Relaxed structures from a DFT study of CO adsorbed on Ru(0001) precovered with 5.9 O per nm²

They can include metastable forms and reference structures, such as a clean host or a free molecule. Learned potentials proposed many of the starting structures, and made any amorphous part.

A slab (O6Ru64), relaxed in rev-vdW-DF2 with the first 32 atoms held:
70
Lattice="10.8425 0 0 -5.4212 9.3898 0 0 0 22.5" pbc="T T F"
Ru 0 1.565 6
Ru 2.711 1.565 6
Ru 5.421 1.565 6
Ru 8.132 1.565 6
Ru -1.355 3.912 6
Ru 1.355 3.912 6
Ru 4.066 3.912 6
Ru 6.777 3.912 6
Ru -2.711 6.26 6
Ru 0 6.26 6
Ru 2.711 6.26 6
Ru 5.421 6.26 6
Ru -4.066 8.607 6
Ru -1.355 8.607 6
Ru 1.355 8.607 6
Ru 4.066 8.607 6
Ru 1.355 0.783 8.138
Ru 4.066 0.783 8.138
Ru 6.777 0.783 8.138
Ru 9.487 0.783 8.138
Ru 0 3.13 8.138
Ru 2.711 3.13 8.138
Ru 5.421 3.13 8.138
Ru 8.132 3.13 8.138
Ru -1.355 5.477 8.138
Ru 1.355 5.477 8.138
Ru 4.066 5.477 8.138
Ru 6.777 5.477 8.138
Ru -2.711 7.825 8.138
Ru 0 7.825 8.138
Ru 2.711 7.825 8.138
Ru 5.421 7.825 8.138
Ru 2.716 1.542 10.287
Ru 8.136 1.545 10.256
Ru -0.001 1.558 10.252
Ru 5.432 1.552 10.251
Ru -1.343 3.932 10.304
Ru 1.344 3.937 10.287
Ru 4.081 3.929 10.278
Ru 6.761 3.926 10.291
Ru -2.7 6.248 10.251
Ru 0.004 6.24 10.257
Ru 5.427 6.237 10.287
Ru 2.709 6.253 10.252
Ru -4.051 8.624 10.278
Ru -1.371 8.621 10.292
Ru 1.368 8.627 10.304
Ru 4.054 8.632 10.287
Ru 2.703 3.153 12.297
Ru 5.413 7.849 12.297
Ru 1.446 0.748 12.39
Ru 3.986 0.735 12.39
Ru 6.798 0.732 12.446
Ru 9.454 0.744 12.445
Ru 0.031 3.183 12.371
Ru 5.389 3.221 12.385
Ru 8.136 3.174 12.369
Ru -1.334 5.428 12.445
Ru 1.322 5.439 12.445
Ru 4.157 5.442 12.39
Ru 6.698 5.43 12.39
Ru -2.743 7.915 12.386
Ru 0.005 7.868 12.369
Ru 2.741 7.878 12.371
O 0.097 1.585 13.564
O 5.326 1.601 13.559
O -2.807 6.296 13.56
O 2.808 6.281 13.563
O 8.128 1.674 13.65
O -0.004 6.369 13.65

A slab (O6Ru64), relaxed in rev-vdW-DF2 with the first 32 atoms held:
70
Lattice="10.8425 0 0 -5.4212 9.3898 0 0 0 22.5" pbc="T T F"
Ru 0 1.565 6
Ru 2.711 1.565 6
Ru 5.421 1.565 6
Ru 8.132 1.565 6
Ru -1.355 3.912 6
Ru 1.355 3.912 6
Ru 4.066 3.912 6
Ru 6.777 3.912 6
Ru -2.711 6.26 6
Ru 0 6.26 6
Ru 2.711 6.26 6
Ru 5.421 6.26 6
Ru -4.066 8.607 6
Ru -1.355 8.607 6
Ru 1.355 8.607 6
Ru 4.066 8.607 6
Ru 1.355 0.783 8.138
Ru 4.066 0.783 8.138
Ru 6.777 0.783 8.138
Ru 9.487 0.783 8.138
Ru 0 3.13 8.138
Ru 2.711 3.13 8.138
Ru 5.421 3.13 8.138
Ru 8.132 3.13 8.138
Ru -1.355 5.477 8.138
Ru 1.355 5.477 8.138
Ru 4.066 5.477 8.138
Ru 6.777 5.477 8.138
Ru -2.711 7.825 8.138
Ru 0 7.825 8.138
Ru 2.711 7.825 8.138
Ru 5.421 7.825 8.138
Ru 0.006 6.259 10.239
Ru 5.428 6.259 10.239
Ru 0.004 1.547 10.255
Ru 2.716 1.547 10.262
Ru 5.425 1.547 10.255
Ru 8.137 1.547 10.262
Ru -1.36 3.931 10.29
Ru 1.36 3.931 10.29
Ru 4.061 3.931 10.29
Ru 6.781 3.931 10.29
Ru -2.708 6.238 10.293
Ru 2.713 6.238 10.293
Ru -4.088 8.624 10.29
Ru -1.336 8.621 10.29
Ru 1.334 8.624 10.29
Ru 4.085 8.621 10.29
Ru -2.712 7.858 12.306
Ru 2.709 7.858 12.306
Ru 1.335 0.735 12.443
Ru 4.093 0.733 12.439
Ru 6.756 0.735 12.443
Ru 9.514 0.733 12.439
Ru 0 3.155 12.361
Ru 2.71 3.226 12.386
Ru 5.421 3.155 12.361
Ru 8.132 3.226 12.386
Ru -1.43 5.437 12.393
Ru 1.437 5.432 12.396
Ru 3.991 5.437 12.393
Ru 6.858 5.432 12.396
Ru -0.002 7.865 12.375
Ru 5.42 7.865 12.375
O 0.004 6.244 13.542
O 5.426 6.244 13.542
O 0.004 1.631 13.639
O 2.717 1.628 13.58
O 5.426 1.631 13.639
O 8.139 1.628 13.58

A slab (O6Ru64), relaxed in rev-vdW-DF2 with the first 32 atoms held:
70
Lattice="10.8425 0 0 -5.4212 9.3898 0 0 0 22.5" pbc="T T F"
Ru 0 1.565 6
Ru 2.711 1.565 6
Ru 5.421 1.565 6
Ru 8.132 1.565 6
Ru -1.355 3.912 6
Ru 1.355 3.912 6
Ru 4.066 3.912 6
Ru 6.777 3.912 6
Ru -2.711 6.26 6
Ru 0 6.26 6
Ru 2.711 6.26 6
Ru 5.421 6.26 6
Ru -4.066 8.607 6
Ru -1.355 8.607 6
Ru 1.355 8.607 6
Ru 4.066 8.607 6
Ru 1.355 0.783 8.138
Ru 4.066 0.783 8.138
Ru 6.777 0.783 8.138
Ru 9.487 0.783 8.138
Ru 0 3.13 8.138
Ru 2.711 3.13 8.138
Ru 5.421 3.13 8.138
Ru 8.132 3.13 8.138
Ru -1.355 5.477 8.138
Ru 1.355 5.477 8.138
Ru 4.066 5.477 8.138
Ru 6.777 5.477 8.138
Ru -2.711 7.825 8.138
Ru 0 7.825 8.138
Ru 2.711 7.825 8.138
Ru 5.421 7.825 8.138
Ru 2.717 6.261 10.24
Ru 2.708 1.54 10.288
Ru 8.126 1.548 10.253
Ru 0.011 1.551 10.261
Ru 5.43 1.552 10.25
Ru -1.342 3.925 10.291
Ru 1.344 3.935 10.279
Ru 4.075 3.928 10.287
Ru 6.761 3.914 10.29
Ru 0.003 6.235 10.288
Ru 5.418 6.243 10.297
Ru -2.699 6.262 10.25
Ru -4.045 8.614 10.251
Ru -1.384 8.615 10.283
Ru 1.375 8.618 10.296
Ru 4.046 8.619 10.301
Ru 2.694 3.114 12.296
Ru -0.019 7.842 12.3
Ru 6.789 0.724 12.449
Ru 1.424 0.768 12.431
Ru 4.021 0.762 12.371
Ru 9.437 0.765 12.433
Ru 8.122 3.148 12.365
Ru 0.024 3.225 12.381
Ru 5.377 3.222 12.39
Ru -1.276 5.416 12.39
Ru 1.275 5.446 12.396
Ru 4.153 5.447 12.397
Ru 6.716 5.399 12.387
Ru 5.401 7.83 12.364
Ru -2.687 7.87 12.446
Ru 2.719 7.864 12.381
O 2.716 6.242 13.544
O 5.33 1.606 13.575
O 0.037 1.655 13.57
O -2.685 6.154 13.555
O 8.11 1.646 13.656
O -4.141 8.55 13.664

A slab (O6Ru64), relaxed in rev-vdW-DF2 with the first 32 atoms held:
70
Lattice="10.8425 0 0 -5.4212 9.3898 0 0 0 22.5" pbc="T T F"
Ru 0 1.565 6
Ru 2.711 1.565 6
Ru 5.421 1.565 6
Ru 8.132 1.565 6
Ru -1.355 3.912 6
Ru 1.355 3.912 6
Ru 4.066 3.912 6
Ru 6.777 3.912 6
Ru -2.711 6.26 6
Ru 0 6.26 6
Ru 2.711 6.26 6
Ru 5.421 6.26 6
Ru -4.066 8.607 6
Ru -1.355 8.607 6
Ru 1.355 8.607 6
Ru 4.066 8.607 6
Ru 1.355 0.783 8.138
Ru 4.066 0.783 8.138
Ru 6.777 0.783 8.138
Ru 9.487 0.783 8.138
Ru 0 3.13 8.138
Ru 2.711 3.13 8.138
Ru 5.421 3.13 8.138
Ru 8.132 3.13 8.138
Ru -1.355 5.477 8.138
Ru 1.355 5.477 8.138
Ru 4.066 5.477 8.138
Ru 6.777 5.477 8.138
Ru -2.711 7.825 8.138
Ru 0 7.825 8.138
Ru 2.711 7.825 8.138
Ru 5.421 7.825 8.138
Ru 2.722 1.555 10.249
Ru -2.711 6.251 10.248
Ru 2.722 6.25 10.246
Ru 0.003 1.542 10.289
Ru 5.424 1.55 10.258
Ru 8.132 1.555 10.251
Ru -1.365 3.929 10.272
Ru 1.363 3.928 10.271
Ru 4.055 3.933 10.308
Ru 6.785 3.931 10.308
Ru 0.003 6.242 10.288
Ru 5.424 6.235 10.26
Ru -4.059 8.618 10.293
Ru -1.364 8.63 10.289
Ru 1.361 8.63 10.288
Ru 4.059 8.622 10.293
Ru 0.001 3.194 12.306
Ru -0.002 7.855 12.308
Ru 1.279 0.734 12.395
Ru 4.076 0.739 12.439
Ru 6.772 0.741 12.436
Ru 9.571 0.733 12.399
Ru 2.683 3.175 12.366
Ru 5.42 3.179 12.38
Ru 8.157 3.174 12.366
Ru -1.273 5.434 12.388
Ru 1.281 5.437 12.385
Ru 4.082 5.428 12.448
Ru 6.764 5.429 12.447
Ru -2.674 7.867 12.364
Ru 2.671 7.862 12.362
Ru 5.421 7.911 12.394
O 2.613 1.592 13.573
O 8.239 1.589 13.573
O 5.427 1.654 13.633
O -2.608 6.285 13.572
O 2.617 6.284 13.574
O 5.426 6.369 13.633

A slab (CO7Ru64), relaxed in rev-vdW-DF2 with the first 32 atoms held:
72
Lattice="10.8425 0 0 -5.4212 9.3898 0 0 0 22.5" pbc="T T F"
Ru 0 1.565 6
Ru 2.711 1.565 6
Ru 5.421 1.565 6
Ru 8.132 1.565 6
Ru -1.355 3.912 6
Ru 1.355 3.912 6
Ru 4.066 3.912 6
Ru 6.777 3.912 6
Ru -2.711 6.26 6
Ru 0 6.26 6
Ru 2.711 6.26 6
Ru 5.421 6.26 6
Ru -4.066 8.607 6
Ru -1.355 8.607 6
Ru 1.355 8.607 6
Ru 4.066 8.607 6
Ru 1.355 0.783 8.138
Ru 4.066 0.783 8.138
Ru 6.777 0.783 8.138
Ru 9.487 0.783 8.138
Ru 0 3.13 8.138
Ru 2.711 3.13 8.138
Ru 5.421 3.13 8.138
Ru 8.132 3.13 8.138
Ru -1.355 5.477 8.138
Ru 1.355 5.477 8.138
Ru 4.066 5.477 8.138
Ru 6.777 5.477 8.138
Ru -2.711 7.825 8.138
Ru 0 7.825 8.138
Ru 2.711 7.825 8.138
Ru 5.421 7.825 8.138
Ru 0.001 1.55 10.248
Ru 2.713 1.544 10.29
Ru 8.138 1.545 10.263
Ru 5.432 1.552 10.255
Ru -1.346 3.931 10.299
Ru 1.347 3.935 10.283
Ru 4.077 3.929 10.282
Ru 6.762 3.925 10.295
Ru 0.003 6.24 10.255
Ru 5.424 6.228 10.269
Ru -2.704 6.25 10.25
Ru 2.715 6.257 10.252
Ru -4.042 8.628 10.264
Ru -1.373 8.617 10.297
Ru 1.37 8.623 10.309
Ru 4.046 8.634 10.275
Ru 2.702 3.153 12.297
Ru 3.987 0.734 12.39
Ru 6.794 0.732 12.445
Ru 1.443 0.756 12.386
Ru 9.447 0.763 12.435
Ru 0.028 3.185 12.361
Ru 5.388 3.218 12.386
Ru 8.134 3.173 12.368
Ru -1.331 5.424 12.439
Ru 1.318 5.436 12.437
Ru 4.149 5.435 12.388
Ru 6.701 5.424 12.388
Ru 5.417 7.844 12.389
Ru -2.732 7.913 12.387
Ru 0.005 7.873 12.37
Ru 2.735 7.871 12.373
O 0.094 1.604 13.561
O 5.322 1.6 13.562
O -2.787 6.28 13.554
O 2.789 6.263 13.56
O -0.005 6.364 13.644
O 8.118 1.677 13.653
C 5.43 7.856 14.293
O 5.437 7.868 15.446

A slab (CO7Ru64), relaxed in rev-vdW-DF2 with the first 32 atoms held:
72
Lattice="10.8425 0 0 -5.4212 9.3898 0 0 0 22.5" pbc="T T F"
Ru 0 1.565 6
Ru 2.711 1.565 6
Ru 5.421 1.565 6
Ru 8.132 1.565 6
Ru -1.355 3.912 6
Ru 1.355 3.912 6
Ru 4.066 3.912 6
Ru 6.777 3.912 6
Ru -2.711 6.26 6
Ru 0 6.26 6
Ru 2.711 6.26 6
Ru 5.421 6.26 6
Ru -4.066 8.607 6
Ru -1.355 8.607 6
Ru 1.355 8.607 6
Ru 4.066 8.607 6
Ru 1.355 0.783 8.138
Ru 4.066 0.783 8.138
Ru 6.777 0.783 8.138
Ru 9.487 0.783 8.138
Ru 0 3.13 8.138
Ru 2.711 3.13 8.138
Ru 5.421 3.13 8.138
Ru 8.132 3.13 8.138
Ru -1.355 5.477 8.138
Ru 1.355 5.477 8.138
Ru 4.066 5.477 8.138
Ru 6.777 5.477 8.138
Ru -2.711 7.825 8.138
Ru 0 7.825 8.138
Ru 2.711 7.825 8.138
Ru 5.421 7.825 8.138
Ru -2.708 6.261 10.238
Ru 2.723 6.262 10.239
Ru 0.005 1.54 10.256
Ru 2.713 1.543 10.26
Ru 5.425 1.547 10.264
Ru 8.138 1.543 10.261
Ru -1.351 3.93 10.285
Ru 1.353 3.928 10.286
Ru 4.07 3.93 10.294
Ru 6.774 3.929 10.293
Ru 0.002 6.239 10.291
Ru 5.423 6.229 10.278
Ru -4.039 8.624 10.277
Ru -1.376 8.621 10.296
Ru 1.376 8.616 10.296
Ru 4.037 8.626 10.276
Ru -0.001 7.857 12.308
Ru 4.047 0.735 12.443
Ru 6.801 0.733 12.437
Ru 1.385 0.752 12.427
Ru 9.465 0.752 12.427
Ru 0 3.227 12.38
Ru 2.712 3.153 12.359
Ru 5.421 3.221 12.388
Ru 8.131 3.155 12.36
Ru -1.273 5.43 12.392
Ru 1.279 5.434 12.388
Ru 4.138 5.422 12.397
Ru 6.71 5.426 12.39
Ru 5.422 7.84 12.393
Ru -2.705 7.861 12.374
Ru 2.703 7.859 12.374
O -2.691 6.232 13.541
O 2.697 6.233 13.542
O 0.005 1.636 13.576
O 2.72 1.634 13.64
O 5.429 1.622 13.585
O 8.133 1.634 13.636
C 5.433 7.786 14.297
O 5.433 7.761 15.45

A slab (CO7Ru64), relaxed in rev-vdW-DF2 with the first 32 atoms held:
72
Lattice="10.8425 0 0 -5.4212 9.3898 0 0 0 22.5" pbc="T T F"
Ru 0 1.565 6
Ru 2.711 1.565 6
Ru 5.421 1.565 6
Ru 8.132 1.565 6
Ru -1.355 3.912 6
Ru 1.355 3.912 6
Ru 4.066 3.912 6
Ru 6.777 3.912 6
Ru -2.711 6.26 6
Ru 0 6.26 6
Ru 2.711 6.26 6
Ru 5.421 6.26 6
Ru -4.066 8.607 6
Ru -1.355 8.607 6
Ru 1.355 8.607 6
Ru 4.066 8.607 6
Ru 1.355 0.783 8.138
Ru 4.066 0.783 8.138
Ru 6.777 0.783 8.138
Ru 9.487 0.783 8.138
Ru 0 3.13 8.138
Ru 2.711 3.13 8.138
Ru 5.421 3.13 8.138
Ru 8.132 3.13 8.138
Ru -1.355 5.477 8.138
Ru 1.355 5.477 8.138
Ru 4.066 5.477 8.138
Ru 6.777 5.477 8.138
Ru -2.711 7.825 8.138
Ru 0 7.825 8.138
Ru 2.711 7.825 8.138
Ru 5.421 7.825 8.138
Ru 8.136 1.547 10.248
Ru 0.018 6.263 10.246
Ru 5.418 6.255 10.239
Ru -0.006 1.546 10.294
Ru 5.429 1.542 10.258
Ru 2.727 1.564 10.264
Ru -1.362 3.923 10.287
Ru 1.368 3.927 10.26
Ru 4.047 3.923 10.307
Ru 6.788 3.923 10.293
Ru -2.72 6.246 10.284
Ru 2.711 6.228 10.283
Ru -4.089 8.601 10.285
Ru -1.334 8.618 10.293
Ru 1.329 8.631 10.269
Ru 4.096 8.621 10.272
Ru -2.703 7.845 12.299
Ru 1.286 0.714 12.382
Ru 4.108 0.73 12.432
Ru 6.742 0.759 12.437
Ru 9.577 0.753 12.387
Ru -0.019 3.124 12.366
Ru 5.404 3.145 12.369
Ru 2.702 3.176 12.438
Ru 8.168 3.224 12.381
Ru 4.044 5.445 12.383
Ru 6.846 5.416 12.393
Ru -1.459 5.468 12.386
Ru 1.393 5.474 12.439
Ru 2.697 7.832 12.384
Ru -0.007 7.867 12.367
Ru 5.42 7.908 12.393
O 5.456 6.258 13.544
O 2.65 1.483 13.576
O 8.231 1.613 13.553
O -0.091 6.306 13.572
O 5.425 1.661 13.667
O 1.272 3.877 13.661
C 2.718 7.824 14.29
O 2.724 7.822 15.442

A slab (CO7Ru64), relaxed in rev-vdW-DF2 with the first 32 atoms held:
72
Lattice="10.8425 0 0 -5.4212 9.3898 0 0 0 22.5" pbc="T T F"
Ru 0 1.565 6
Ru 2.711 1.565 6
Ru 5.421 1.565 6
Ru 8.132 1.565 6
Ru -1.355 3.912 6
Ru 1.355 3.912 6
Ru 4.066 3.912 6
Ru 6.777 3.912 6
Ru -2.711 6.26 6
Ru 0 6.26 6
Ru 2.711 6.26 6
Ru 5.421 6.26 6
Ru -4.066 8.607 6
Ru -1.355 8.607 6
Ru 1.355 8.607 6
Ru 4.066 8.607 6
Ru 1.355 0.783 8.138
Ru 4.066 0.783 8.138
Ru 6.777 0.783 8.138
Ru 9.487 0.783 8.138
Ru 0 3.13 8.138
Ru 2.711 3.13 8.138
Ru 5.421 3.13 8.138
Ru 8.132 3.13 8.138
Ru -1.355 5.477 8.138
Ru 1.355 5.477 8.138
Ru 4.066 5.477 8.138
Ru 6.777 5.477 8.138
Ru -2.711 7.825 8.138
Ru 0 7.825 8.138
Ru 2.711 7.825 8.138
Ru 5.421 7.825 8.138
Ru -1.343 3.901 10.247
Ru 4.065 3.901 10.248
Ru -1.338 8.605 10.228
Ru 4.056 8.604 10.23
Ru -0.01 1.583 10.282
Ru 2.718 1.583 10.283
Ru 5.413 1.58 10.293
Ru 8.138 1.577 10.294
Ru 1.359 3.899 10.26
Ru 6.778 3.889 10.291
Ru -2.707 6.276 10.267
Ru -0.009 6.286 10.305
Ru 2.716 6.285 10.304
Ru 5.417 6.279 10.269
Ru -4.062 8.592 10.294
Ru 1.359 8.584 10.264
Ru 1.353 0.837 12.308
Ru 6.777 5.517 12.32
Ru 4.025 0.812 12.37
Ru 9.526 0.817 12.37
Ru 6.777 0.867 12.39
Ru 0.006 3.078 12.441
Ru 2.71 3.083 12.437
Ru 5.505 3.078 12.399
Ru 8.056 3.083 12.395
Ru -1.372 5.504 12.357
Ru 1.353 5.535 12.377
Ru 4.081 5.504 12.357
Ru -2.737 7.786 12.431
Ru 5.455 7.788 12.433
Ru -0.016 7.772 12.457
Ru 2.733 7.772 12.455
O -1.445 3.935 13.577
O 4.167 3.932 13.575
O 1.361 4.005 13.625
O -1.396 8.679 13.628
O 1.361 8.692 13.601
O 4.114 8.682 13.626
C -4.063 7.27 13.945
O -4.059 7.096 15.112
